Relaxed structures from a DFT study of the coincidence interface of tetragonal WSi2(110) with N-terminated TiN(111)

They can include metastable forms and reference structures, such as a clean host or a free molecule. Learned potentials proposed many of the starting structures, and made any amorphous part.

A slab (N36Si32Ti27W16), relaxed in r2SCAN with the first 18 atoms held:
111
Lattice="9.0291 0 0 4.4596 7.8509 0 0 0 28.7407" pbc="T T F"
Ti 1.499 0.872 21.519
Ti 4.508 0.872 21.519
Ti 7.518 0.872 21.519
Ti 2.985 3.489 21.519
Ti 5.995 3.489 21.519
Ti 9.005 3.489 21.519
Ti 4.472 6.106 21.519
Ti 7.482 6.106 21.519
Ti 10.491 6.106 21.519
N 0 0 22.741
N 3.01 0 22.741
N 6.019 0 22.741
N 1.487 2.617 22.741
N 4.496 2.617 22.741
N 7.506 2.617 22.741
N 2.973 5.234 22.741
N 5.983 5.234 22.741
N 8.993 5.234 22.741
Si 2.256 1.438 6.834
Si 6.756 1.434 6.799
Si 4.423 2.699 6.848
Si 8.939 2.704 6.798
Si 4.476 5.354 6.804
Si 8.992 5.358 6.846
Si 6.657 6.624 6.803
Si 11.157 6.619 6.832
W 4.475 0.103 6.987
W 8.992 0.103 6.96
W 6.707 4.031 6.989
W 11.224 4.029 6.987
Si 1.084 0.755 9.081
Si 5.585 0.753 9.107
W 7.853 2.059 9.126
Si 5.594 3.381 9.129
Si 10.11 3.386 9.104
Si 3.309 4.672 9.114
Si 7.822 4.678 9.131
W 5.561 5.998 9.134
Si 7.827 7.301 9.113
Si 12.328 7.301 9.079
W 3.339 2.067 9.188
W 10.077 5.99 9.187
Si 6.711 1.423 11.341
Si 8.974 2.738 11.338
W 8.985 0.104 11.354
Si 2.212 1.405 11.367
W 6.712 4.035 11.387
Si 4.456 5.327 11.367
Si 6.689 6.628 11.371
Si 11.204 6.638 11.376
W 4.477 0.096 11.462
Si 4.451 2.71 11.47
W 11.228 4.029 11.461
Si 8.976 5.345 11.464
W 7.796 2.168 13.47
Si 0.989 0.75 13.562
W 5.599 5.947 13.55
Si 12.383 7.381 13.592
Si 5.71 0.767 13.684
Si 10.04 3.274 13.682
Si 3.387 4.733 13.674
Si 7.94 4.738 13.745
Si 7.721 7.277 13.672
W 3.267 2.001 13.778
Si 5.481 3.3 13.781
W 10.174 6.009 13.844
N 4.496 7.675 15.119
N 3.124 0.135 15.315
N 1.648 2.714 15.294
N 11.866 5.202 15.329
N 10.348 7.814 15.317
N 4.593 2.707 15.373
N 8.877 5.211 15.393
N 7.51 2.565 15.543
N 5.993 5.209 15.512
Ti 9.017 1.755 16.427
Ti 10.481 4.357 16.53
Ti 5.977 6.955 16.471
Ti 8.953 6.982 16.523
Ti 11.972 6.961 16.494
Ti 3.019 1.766 16.584
Ti 6.029 1.753 16.563
Ti 7.467 4.335 16.561
Ti 4.508 4.368 16.577
N 7.533 0.843 17.726
N 1.501 0.875 17.719
N 9.016 3.459 17.75
N 4.455 6.128 17.725
N 10.486 6.109 17.716
N 4.5 0.874 17.762
N 2.976 3.496 17.762
N 5.985 3.48 17.766
N 7.468 6.12 17.758
Ti 0.005 0.003 18.924
Ti 3.01 0.001 18.983
Ti 4.496 2.624 19.003
Ti 7.512 2.595 18.961
Ti 10.512 2.615 18.976
Ti 5.973 5.247 18.972
Ti 8.978 5.23 18.974
Ti 11.992 5.242 18.959
Ti 10.475 7.844 18.956
N 9.017 1.74 20.138
N 4.477 4.364 20.15
N 7.493 4.361 20.149
N 10.498 4.362 20.139
N 5.966 6.98 20.139
N 8.979 6.973 20.141
N 11.99 6.981 20.129
N 2.989 1.738 20.15
N 6.005 1.738 20.151

A slab (N36Si26Ti27W13), relaxed in r2SCAN with the first 18 atoms held:
102
Lattice="9.0291 0 0 4.4596 7.8509 0 0 0 28.7407" pbc="T T F"
Ti 2.998 1.745 21.519
Ti 6.007 1.745 21.519
Ti 9.017 1.745 21.519
Ti 4.484 4.362 21.519
Ti 7.494 4.362 21.519
Ti 10.503 4.362 21.519
Ti 5.971 6.979 21.519
Ti 8.98 6.979 21.519
Ti 11.99 6.979 21.519
N 0 0 22.741
N 3.01 0 22.741
N 6.019 0 22.741
N 1.487 2.617 22.741
N 4.496 2.617 22.741
N 7.506 2.617 22.741
N 2.973 5.234 22.741
N 5.983 5.234 22.741
N 8.993 5.234 22.741
Si 2.886 2.553 7.544
Si 5.226 1.28 7.599
Si 9.72 1.289 7.567
Si 7.394 2.542 7.59
Si 7.449 5.207 7.562
Si 11.978 5.215 7.557
Si 5.114 6.472 7.561
Si 9.635 6.492 7.559
W 5.175 3.868 7.735
W 9.682 3.887 7.694
W 7.396 7.81 7.706
W 11.912 7.81 7.758
W 1.785 1.924 9.845
Si 10.808 4.54 9.847
Si 4.036 0.601 9.863
Si 8.563 0.617 9.919
Si 4.04 3.224 9.878
Si 8.557 3.231 9.859
Si 6.299 4.534 9.893
W 4.045 5.841 9.857
W 8.543 5.844 9.854
Si 6.277 7.16 9.865
Si 10.794 7.165 9.901
W 6.307 1.924 9.951
W 9.739 3.921 12.044
W 7.366 7.802 12.034
Si 5.11 1.233 12.133
Si 2.869 2.546 12.138
W 5.131 3.896 12.1
Si 11.931 5.267 12.104
W 11.893 7.829 12.092
Si 9.732 1.316 12.182
Si 7.464 5.217 12.186
Si 5.102 6.526 12.191
Si 9.596 6.493 12.161
Si 7.465 2.622 12.328
W 6.09 1.836 14.396
Si 4.537 4.394 14.43
Si 10.374 4.231 14.467
N 2.96 4.997 15.16
N 6.066 0.105 15.314
N 4.539 2.716 15.348
N 7.495 2.634 15.43
N 5.804 5.169 15.433
N 9.159 5.152 15.433
N 7.475 7.84 15.435
N 9.033 0.017 15.53
N 10.494 2.748 15.466
Ti 1.52 0.915 16.24
Ti 7.512 6.112 16.211
Ti 4.463 0.868 16.444
Ti 10.486 6.309 16.414
Ti 7.616 0.859 16.52
Ti 4.515 6.243 16.509
Ti 3.036 3.428 16.588
Ti 8.897 3.43 16.567
Ti 6.018 3.518 16.66
N 2.977 1.73 17.744
N 5.978 6.969 17.699
N 8.974 6.961 17.675
N 11.984 6.965 17.744
N 5.986 1.749 17.793
N 9.035 1.748 17.784
N 4.461 4.369 17.805
N 7.503 4.405 17.766
N 10.538 4.352 17.804
Ti 8.978 5.225 18.944
Ti 7.468 7.836 18.885
Ti 6.019 0.009 18.962
Ti 9.008 0.018 18.965
Ti 4.496 2.6 19.031
Ti 7.483 2.603 19.02
Ti 10.493 2.589 18.989
Ti 2.977 5.23 18.978
Ti 5.987 5.209 18.966
N 1.503 0.867 20.14
N 4.502 0.863 20.137
N 2.985 3.483 20.143
N 9.006 3.491 20.137
N 4.47 6.112 20.147
N 7.492 6.109 20.129
N 10.487 6.112 20.12
N 7.516 0.869 20.159
N 5.995 3.487 20.168

A slab (N36Si30Ti27W15), relaxed in r2SCAN with the first 18 atoms held:
108
Lattice="9.0291 0 0 4.4596 7.8509 0 0 0 28.7407" pbc="T T F"
Ti 1.499 0.872 21.519
Ti 4.508 0.872 21.519
Ti 7.518 0.872 21.519
Ti 2.985 3.489 21.519
Ti 5.995 3.489 21.519
Ti 9.005 3.489 21.519
Ti 4.472 6.106 21.519
Ti 7.482 6.106 21.519
Ti 10.491 6.106 21.519
N 0 0 22.741
N 3.01 0 22.741
N 6.019 0 22.741
N 1.487 2.617 22.741
N 4.496 2.617 22.741
N 7.506 2.617 22.741
N 2.973 5.234 22.741
N 5.983 5.234 22.741
N 8.993 5.234 22.741
Si 2.896 1.197 7.03
Si 7.405 1.192 7
Si 5.058 2.452 7.04
Si 9.582 2.462 7.007
Si 5.116 5.114 6.98
Si 7.298 6.382 6.981
Si 9.633 5.116 7.068
Si 11.801 6.377 7.06
W 2.821 3.787 7.186
W 7.356 3.788 7.183
W 5.057 7.714 7.174
W 9.587 7.708 7.184
Si 1.727 0.519 9.295
Si 6.238 0.511 9.31
W 8.496 1.827 9.342
Si 6.234 3.14 9.308
Si 10.753 3.133 9.34
Si 3.952 4.432 9.285
Si 8.463 4.435 9.34
W 6.201 5.747 9.306
Si 8.457 7.065 9.291
Si 12.976 7.062 9.323
W 3.979 1.824 9.381
W 10.719 5.75 9.422
Si 5.049 5.091 11.525
Si 7.287 6.419 11.536
W 5.077 7.711 11.538
Si 2.843 1.165 11.592
Si 7.411 1.207 11.571
Si 5.141 2.418 11.579
Si 9.647 2.437 11.628
W 7.34 3.774 11.574
Si 9.582 5.106 11.644
W 2.853 3.77 11.665
Si 11.851 6.389 11.659
W 9.563 7.726 11.654
Si 6.335 0.593 13.715
Si 10.656 3.311 13.735
Si 4.695 3.502 13.699
W 6.115 5.587 13.694
Si 8.202 7.118 13.719
Si 8.411 4.497 13.817
Si 4.101 7.103 13.768
W 8.556 1.836 13.868
W 10.588 5.887 13.994
N 7.565 7.76 15.231
N 8.915 0.097 15.327
N 10.479 2.565 15.289
N 4.49 2.694 15.272
N 10.49 7.801 15.344
N 7.54 2.631 15.493
N 9.039 5.133 15.451
N 11.962 5.256 15.491
N 5.958 5.252 15.582
Ti 3.027 1.703 16.365
Ti 6.01 1.809 16.504
Ti 7.484 4.309 16.532
Ti 10.509 4.349 16.531
Ti 4.387 4.413 16.47
Ti 5.984 7.018 16.495
Ti 8.974 6.975 16.506
Ti 9.002 1.732 16.598
Ti 11.974 6.985 16.559
N 1.527 0.878 17.718
N 4.501 0.869 17.692
N 2.991 3.462 17.733
N 5.993 3.477 17.742
N 7.491 6.126 17.748
N 7.504 0.877 17.772
N 9.008 3.48 17.803
N 4.468 6.124 17.758
N 10.477 6.099 17.756
Ti 3.007 0.014 18.939
Ti 4.494 2.598 18.936
Ti 6.012 0.012 18.96
Ti 1.51 2.59 18.964
Ti 7.513 2.598 19.016
Ti 2.981 5.239 18.987
Ti 5.974 5.235 18.963
Ti 8.988 5.237 18.983
Ti 4.471 7.841 18.975
N 3 1.742 20.136
N 6.001 1.741 20.146
N 4.481 4.36 20.14
N 10.505 4.363 20.142
N 5.972 6.977 20.133
N 8.979 6.977 20.135
N 11.988 6.973 20.141
N 9.019 1.743 20.15
N 7.488 4.362 20.15

A slab (N36Si34Ti27W17), relaxed in r2SCAN with the first 18 atoms held:
114
Lattice="9.0291 0 0 4.4596 7.8509 0 0 0 28.7407" pbc="T T F"
Ti 1.499 0.872 21.519
Ti 4.508 0.872 21.519
Ti 7.518 0.872 21.519
Ti 2.985 3.489 21.519
Ti 5.995 3.489 21.519
Ti 9.005 3.489 21.519
Ti 4.472 6.106 21.519
Ti 7.482 6.106 21.519
Ti 10.491 6.106 21.519
N 0 0 22.741
N 3.01 0 22.741
N 6.019 0 22.741
N 1.487 2.617 22.741
N 4.496 2.617 22.741
N 7.506 2.617 22.741
N 2.973 5.234 22.741
N 5.983 5.234 22.741
N 8.993 5.234 22.741
Si 2.749 0.712 5.293
Si 7.263 0.708 5.287
Si 4.91 1.969 5.296
Si 9.434 1.972 5.29
Si 4.971 4.631 5.293
Si 9.492 4.634 5.296
Si 7.145 5.895 5.29
Si 11.659 5.895 5.297
W 7.202 3.303 5.447
W 4.919 7.225 5.448
W 9.432 7.223 5.448
W 2.687 3.308 5.462
Si 1.579 0.027 7.589
Si 6.09 0.025 7.581
W 3.827 1.343 7.623
W 8.347 1.337 7.608
Si 1.571 2.65 7.599
Si 6.084 2.647 7.585
Si 3.804 3.95 7.605
Si 8.325 3.953 7.588
W 6.059 5.262 7.616
W 10.576 5.26 7.637
Si 3.797 6.574 7.587
Si 8.312 6.574 7.583
W 7.21 3.301 9.838
W 4.917 7.227 9.845
W 9.418 7.227 9.831
Si 2.695 0.679 9.909
Si 7.214 0.676 9.87
Si 4.962 1.993 9.895
Si 9.476 1.996 9.884
W 2.69 3.297 9.911
Si 4.953 4.617 9.879
Si 9.454 4.604 9.92
Si 7.192 5.918 9.884
Si 11.695 5.913 9.902
W 8.283 1.3 12.048
W 6.086 5.272 12.037
W 3.867 1.321 12.095
Si 6.126 2.679 12.143
Si 3.873 3.988 12.139
W 10.585 5.251 12.077
Si 10.541 7.803 12.106
Si 1.527 0.005 12.196
Si 8.288 3.911 12.192
Si 3.853 6.583 12.165
Si 8.36 6.552 12.189
Si 1.53 2.61 12.334
Si 4.453 0.84 14.431
W 2.897 3.402 14.395
Si 7.646 1.002 14.47
N 6.031 0.237 15.158
N 4.449 2.519 15.343
N 2.924 5.129 15.313
N 3.188 0.064 15.431
N 8.86 0.081 15.434
N 1.493 2.598 15.431
N 5.975 5.244 15.431
N 7.525 2.485 15.467
N 8.987 5.214 15.53
Ti 7.47 4.318 16.24
Ti 5.937 6.97 16.209
Ti 4.527 4.364 16.446
Ti 11.993 6.775 16.415
Ti 10.404 4.372 16.522
Ti 8.934 6.839 16.506
Ti 5.953 1.805 16.588
Ti 9.123 1.802 16.567
Ti 2.972 1.715 16.657
N 6.014 3.503 17.743
N 4.477 6.123 17.674
N 7.472 6.115 17.698
N 10.495 6.119 17.744
N 1.488 0.828 17.766
N 4.53 0.864 17.804
N 7.48 0.881 17.805
N 3.004 3.484 17.793
N 8.984 3.485 17.784
Ti 0.014 0.007 18.944
Ti 5.982 5.247 18.883
Ti 3.003 0.025 18.965
Ti 6.014 0.003 18.978
Ti 1.508 2.63 19.02
Ti 4.494 2.633 19.03
Ti 7.527 2.644 18.988
Ti 2.972 5.225 18.962
Ti 9.011 5.215 18.965
N 9.014 1.743 20.137
N 6.006 1.75 20.142
N 4.489 4.371 20.137
N 7.488 4.367 20.14
N 5.959 6.976 20.128
N 8.981 6.973 20.146
N 11.993 6.972 20.119
N 2.996 1.746 20.168
N 10.505 4.365 20.159

A slab (N36Si38Ti27W19), relaxed in r2SCAN with the first 18 atoms held:
120
Lattice="9.0291 0 0 4.4596 7.8509 0 0 0 28.7407" pbc="T T F"
Ti 1.499 0.872 21.519
Ti 4.508 0.872 21.519
Ti 7.518 0.872 21.519
Ti 2.985 3.489 21.519
Ti 5.995 3.489 21.519
Ti 9.005 3.489 21.519
Ti 4.472 6.106 21.519
Ti 7.482 6.106 21.519
Ti 10.491 6.106 21.519
N 0 0 22.741
N 3.01 0 22.741
N 6.019 0 22.741
N 1.487 2.617 22.741
N 4.496 2.617 22.741
N 7.506 2.617 22.741
N 2.973 5.234 22.741
N 5.983 5.234 22.741
N 8.993 5.234 22.741
Si 3.568 0.471 4.834
Si 8.083 0.466 4.845
Si 3.626 3.127 4.841
Si 5.799 4.398 4.84
Si 10.307 4.394 4.847
Si 5.854 7.055 4.832
Si 10.368 7.056 4.844
Si 8.145 3.136 4.852
W 1.338 1.801 4.998
W 5.859 1.801 4.997
W 3.564 5.722 4.998
W 8.084 5.728 5.003
Si 4.744 1.152 7.12
Si 9.251 1.154 7.126
Si 2.447 2.452 7.126
Si 6.978 2.452 7.121
Si 6.971 5.08 7.133
Si 11.472 5.071 7.126
Si 4.68 6.37 7.12
Si 9.202 6.374 7.133
W 4.708 3.763 7.178
W 9.223 3.767 7.202
W 6.942 7.69 7.174
W 11.459 7.684 7.185
Si 3.607 0.494 9.369
Si 8.126 0.49 9.423
W 1.324 1.811 9.447
W 5.872 1.794 9.41
Si 3.573 3.104 9.392
Si 5.846 4.401 9.396
W 3.552 5.707 9.43
Si 5.816 7.048 9.358
Si 10.339 7.017 9.437
Si 8.108 3.117 9.453
Si 10.339 4.419 9.49
W 8.094 5.728 9.466
Si 4.72 1.119 11.54
Si 4.73 6.387 11.514
W 4.72 3.718 11.628
W 6.946 7.719 11.6
Si 2.473 2.406 11.697
Si 6.967 2.419 11.729
Si 6.927 5.112 11.686
W 11.488 7.699 11.716
Si 9.26 1.143 11.779
W 9.175 3.781 11.784
Si 11.553 4.992 11.832
Si 9.156 6.449 11.864
Si 5.314 5.133 13.66
Si 6.025 0.772 13.77
Si 4.21 2.266 13.792
Si 7.575 3.35 13.821
Si 10.578 3.369 13.79
Si 12.901 7.032 13.756
W 1.946 0.837 14.008
W 10.607 5.799 13.995
W 7.712 5.904 14.004
N 4.518 7.837 15.21
N 1.454 2.559 15.341
N 5.943 5.258 15.349
N 7.525 7.72 15.312
N 10.51 7.815 15.325
N 7.546 2.632 15.392
N 9.076 5.271 15.424
N 4.468 2.668 15.48
N 11.99 5.241 15.516
Ti 3.021 1.718 16.516
Ti 8.975 1.734 16.503
Ti 4.398 4.385 16.498
Ti 7.492 4.368 16.504
Ti 10.482 4.363 16.523
Ti 5.933 6.979 16.499
Ti 8.932 7.021 16.493
Ti 12.002 6.995 16.516
Ti 6.02 1.782 16.563
N 1.498 0.866 17.715
N 7.522 0.877 17.736
N 6.006 3.496 17.74
N 7.48 6.097 17.734
N 10.494 6.11 17.747
N 4.518 0.873 17.752
N 2.977 3.482 17.754
N 9.004 3.48 17.754
N 4.473 6.11 17.756
Ti 6.039 0.015 18.956
Ti 9.031 0.008 18.955
Ti 1.491 2.585 18.965
Ti 4.506 2.601 18.98
Ti 7.524 2.596 18.973
Ti 2.995 5.238 19.007
Ti 5.996 5.229 18.96
Ti 8.995 5.229 18.981
Ti 7.471 7.837 18.962
N 2.997 1.745 20.141
N 6.005 1.743 20.145
N 9.021 1.746 20.145
N 4.48 4.361 20.148
N 7.497 4.365 20.14
N 10.503 4.363 20.14
N 5.974 6.977 20.135
N 8.978 6.971 20.136
N 11.989 6.969 20.143

A slab (N36Si28Ti27W14), relaxed in r2SCAN with the first 18 atoms held:
105
Lattice="9.0291 0 0 4.4596 7.8509 0 0 0 28.7407" pbc="T T F"
Ti 2.998 1.745 21.519
Ti 6.007 1.745 21.519
Ti 9.017 1.745 21.519
Ti 4.484 4.362 21.519
Ti 7.494 4.362 21.519
Ti 10.503 4.362 21.519
Ti 5.971 6.979 21.519
Ti 8.98 6.979 21.519
Ti 11.99 6.979 21.519
N 0 0 22.741
N 3.01 0 22.741
N 6.019 0 22.741
N 1.487 2.617 22.741
N 4.496 2.617 22.741
N 7.506 2.617 22.741
N 2.973 5.234 22.741
N 5.983 5.234 22.741
N 8.993 5.234 22.741
Si 8.807 2.361 7.347
Si 6.518 6.284 7.348
Si 2.117 1.093 7.379
Si 6.616 1.092 7.368
Si 4.283 2.355 7.398
Si 4.339 5.01 7.352
Si 8.848 5.012 7.369
Si 11.01 6.269 7.358
W 6.57 3.679 7.507
W 11.087 3.676 7.524
W 8.792 7.618 7.528
W 13.315 7.62 7.479
Si 0.949 0.415 9.618
Si 7.693 4.339 9.646
Si 12.172 6.939 9.586
Si 5.448 0.411 9.69
W 3.206 1.728 9.744
W 7.701 1.733 9.687
Si 5.444 3.029 9.661
Si 9.966 3.035 9.666
Si 3.17 4.333 9.683
W 5.435 5.633 9.658
W 9.941 5.652 9.692
Si 7.684 6.967 9.671
W 13.331 7.579 11.748
Si 6.684 0.974 11.924
Si 2.056 1.054 11.93
Si 8.823 2.387 11.925
W 6.565 3.7 11.913
Si 4.308 5.037 11.947
Si 8.803 5.005 11.92
Si 6.534 6.273 11.919
W 11.049 3.71 11.962
Si 11.088 6.29 11.96
W 8.828 7.601 12
Si 4.27 2.481 12.064
Si 0.661 0.303 13.886
W 5.681 1.727 14.101
W 2.944 1.636 14.213
Si 6.854 4.079 14.262
Si 10.673 4.363 14.366
Si 9.024 6.976 14.357
N 9.203 5.307 15.09
N 7.385 2.701 15.299
N 10.535 2.801 15.346
N 7.627 7.703 15.336
N 10.358 7.84 15.287
N 0.007 0.009 15.431
N 4.445 2.654 15.393
N 6.08 5.135 15.404
N 11.906 5.165 15.4
Ti 7.488 0.92 16.383
Ti 4.451 6.013 16.353
Ti 1.546 0.911 16.466
Ti 8.989 3.44 16.535
Ti 4.484 0.889 16.614
Ti 5.89 3.443 16.627
Ti 3.05 3.468 16.563
Ti 7.429 6.127 16.568
Ti 10.55 6.16 16.574
N 9.011 1.748 17.69
N 7.508 4.358 17.745
N 5.98 6.967 17.696
N 12.011 6.989 17.695
N 2.96 1.729 17.785
N 6.032 1.712 17.765
N 4.465 4.408 17.767
N 10.488 4.377 17.75
N 8.986 6.961 17.783
Ti 4.458 7.846 18.9
Ti 3.029 0.003 18.979
Ti 6.022 0.011 18.972
Ti 4.487 2.616 18.985
Ti 7.502 2.621 18.974
Ti 10.511 2.616 18.975
Ti 2.983 5.228 18.98
Ti 5.985 5.21 18.979
Ti 8.989 5.245 18.991
N 1.495 0.874 20.133
N 7.533 0.868 20.127
N 9.003 3.485 20.135
N 4.473 6.119 20.126
N 7.478 6.106 20.146
N 10.497 6.108 20.138
N 4.512 0.867 20.16
N 2.979 3.496 20.156
N 5.999 3.491 20.162

A slab (N36Si28Ti27W14), relaxed in r2SCAN with the first 18 atoms held:
105
Lattice="9.0291 0 0 4.4596 7.8509 0 0 0 28.7407" pbc="T T F"
Ti 2.998 1.745 21.519
Ti 6.007 1.745 21.519
Ti 9.017 1.745 21.519
Ti 4.484 4.362 21.519
Ti 7.494 4.362 21.519
Ti 10.503 4.362 21.519
Ti 5.971 6.979 21.519
Ti 8.98 6.979 21.519
Ti 11.99 6.979 21.519
N 0 0 22.741
N 3.01 0 22.741
N 6.019 0 22.741
N 1.487 2.617 22.741
N 4.496 2.617 22.741
N 7.506 2.617 22.741
N 2.973 5.234 22.741
N 5.983 5.234 22.741
N 8.993 5.234 22.741
Si 2 0.967 7.424
Si 6.508 0.968 7.378
Si 4.168 2.229 7.428
Si 8.698 2.24 7.363
Si 4.23 4.894 7.367
Si 8.747 4.894 7.38
Si 6.405 6.164 7.374
Si 10.91 6.153 7.391
W 10.982 3.549 7.548
W 6.463 3.559 7.518
W 13.199 7.496 7.525
W 8.677 7.499 7.552
Si 0.84 0.291 9.667
Si 5.34 0.29 9.693
W 7.598 1.609 9.703
Si 5.34 2.913 9.658
Si 9.853 2.91 9.694
Si 3.057 4.211 9.691
Si 7.586 4.222 9.653
W 5.323 5.519 9.69
W 9.826 5.529 9.697
Si 7.571 6.847 9.705
Si 12.078 6.823 9.66
W 3.082 1.598 9.802
Si 6.575 0.879 11.896
W 6.48 3.589 11.92
Si 4.218 4.862 11.92
Si 8.697 4.88 11.93
Si 6.44 6.179 11.944
Si 10.934 6.164 11.941
W 13.176 7.397 11.874
Si 8.719 2.221 11.962
Si 4.191 2.36 12.024
W 10.955 3.6 11.96
W 8.735 7.496 12
Si 1.874 0.907 12.114
W 5.681 1.717 14.078
W 3.058 1.661 14.207
Si 12.766 6.737 14.173
Si 6.811 4.065 14.254
Si 10.63 4.354 14.308
Si 8.985 6.964 14.357
N 9.206 5.303 15.113
N 11.956 5.391 15.13
N 7.365 2.704 15.299
N 10.58 2.816 15.313
N 7.572 7.74 15.296
N 10.342 7.834 15.274
N 4.455 2.682 15.395
N 6.081 5.133 15.413
N 13.405 7.738 15.431
Ti 1.466 0.858 16.367
Ti 7.498 0.936 16.412
Ti 8.992 3.453 16.515
Ti 7.442 6.132 16.547
Ti 4.49 0.911 16.605
Ti 3.06 3.459 16.568
Ti 5.905 3.456 16.64
Ti 4.574 6.027 16.568
Ti 10.538 6.182 16.592
N 2.957 1.745 17.745
N 9.013 1.742 17.666
N 7.515 4.36 17.743
N 10.511 4.391 17.713
N 5.986 6.987 17.715
N 11.993 6.989 17.739
N 6.024 1.716 17.776
N 4.466 4.374 17.81
N 8.99 6.974 17.773
Ti 9.027 0.01 18.914
Ti 10.491 2.625 18.942
Ti 6.01 0.02 18.983
Ti 4.5 2.643 19.004
Ti 7.512 2.613 18.961
Ti 2.981 5.225 18.996
Ti 5.989 5.218 18.986
Ti 9 5.247 18.975
Ti 7.463 7.843 18.952
N 1.497 0.881 20.128
N 7.531 0.874 20.132
N 9.007 3.487 20.133
N 4.474 6.119 20.135
N 7.486 6.116 20.146
N 10.493 6.107 20.141
N 4.507 0.87 20.151
N 2.975 3.492 20.152
N 6 3.487 20.167

A slab (N36Si36Ti27W18), relaxed in r2SCAN with the first 18 atoms held:
117
Lattice="9.0291 0 0 4.4596 7.8509 0 0 0 28.7407" pbc="T T F"
Ti 1.499 0.872 21.519
Ti 4.508 0.872 21.519
Ti 7.518 0.872 21.519
Ti 2.985 3.489 21.519
Ti 5.995 3.489 21.519
Ti 9.005 3.489 21.519
Ti 4.472 6.106 21.519
Ti 7.482 6.106 21.519
Ti 10.491 6.106 21.519
N 0 0 22.741
N 3.01 0 22.741
N 6.019 0 22.741
N 1.487 2.617 22.741
N 4.496 2.617 22.741
N 7.506 2.617 22.741
N 2.973 5.234 22.741
N 5.983 5.234 22.741
N 8.993 5.234 22.741
Si 2.825 0.913 5.102
Si 7.339 0.913 5.093
Si 4.993 2.179 5.107
Si 9.512 2.177 5.093
Si 5.05 4.835 5.086
Si 9.568 4.838 5.101
Si 7.225 6.101 5.081
Si 11.739 6.099 5.11
W 9.513 7.434 5.247
W 2.763 3.505 5.254
W 7.283 3.507 5.252
W 4.997 7.432 5.25
Si 1.655 0.234 7.381
Si 6.166 0.231 7.38
W 3.906 1.548 7.435
W 8.42 1.546 7.421
Si 1.646 2.855 7.391
Si 6.159 2.854 7.384
Si 3.876 4.152 7.385
Si 8.402 4.157 7.387
W 6.138 5.466 7.409
W 10.654 5.465 7.435
Si 3.875 6.78 7.384
Si 8.398 6.784 7.369
Si 5.004 4.81 9.638
Si 7.282 6.145 9.609
W 4.982 7.45 9.649
Si 2.781 0.888 9.706
Si 7.288 0.885 9.666
Si 5.029 2.192 9.692
Si 9.552 2.203 9.684
W 2.752 3.498 9.71
W 7.291 3.494 9.677
Si 9.53 4.81 9.721
Si 11.767 6.114 9.692
W 9.507 7.424 9.663
W 6.108 5.497 11.744
Si 6.176 0.213 11.922
W 8.421 1.516 11.909
Si 6.17 2.838 11.942
Si 3.904 4.167 11.935
Si 3.886 6.804 11.922
Si 1.645 0.186 11.961
W 3.943 1.512 11.953
Si 8.289 4.25 11.959
W 10.624 5.483 11.996
Si 8.361 6.788 11.952
Si 1.694 2.746 12.069
Si 5.32 4.93 13.89
W 9.333 3.509 14.103
W 3.032 3.605 14.223
Si 8.159 1.157 14.265
Si 4.333 0.871 14.366
Si 10.44 6.107 14.358
N 10.264 7.778 15.082
N 4.474 2.429 15.34
N 7.625 2.533 15.299
N 9.112 5.245 15.286
N 11.844 5.387 15.33
N 3.103 0.066 15.398
N 8.933 0.099 15.403
N 1.539 2.573 15.403
N 5.975 5.224 15.432
Ti 7.524 4.311 16.379
Ti 5.991 7.07 16.354
Ti 6.022 1.791 16.537
Ti 4.435 4.322 16.466
Ti 2.934 1.763 16.566
Ti 9.126 1.792 16.625
Ti 10.528 4.345 16.615
Ti 8.921 6.928 16.576
Ti 12.041 6.958 16.569
N 7.505 0.876 17.745
N 6.001 3.485 17.688
N 4.462 6.117 17.696
N 7.46 6.095 17.695
N 1.517 0.825 17.768
N 4.524 0.856 17.75
N 3.023 3.504 17.784
N 8.98 3.521 17.763
N 10.486 6.123 17.783
Ti 5.986 5.238 18.901
Ti 3.001 0.005 18.981
Ti 9.026 0.023 18.979
Ti 1.497 2.617 18.988
Ti 4.503 2.615 18.975
Ti 7.51 2.611 18.972
Ti 8.991 5.222 18.97
Ti 11.984 5.231 18.979
Ti 10.482 7.838 18.99
N 6.009 1.748 20.136
N 4.488 4.359 20.132
N 7.479 4.366 20.125
N 5.97 6.965 20.126
N 8.975 6.976 20.139
N 11.994 6.978 20.146
N 3.003 1.738 20.157
N 9.014 1.743 20.162
N 10.5 4.366 20.159
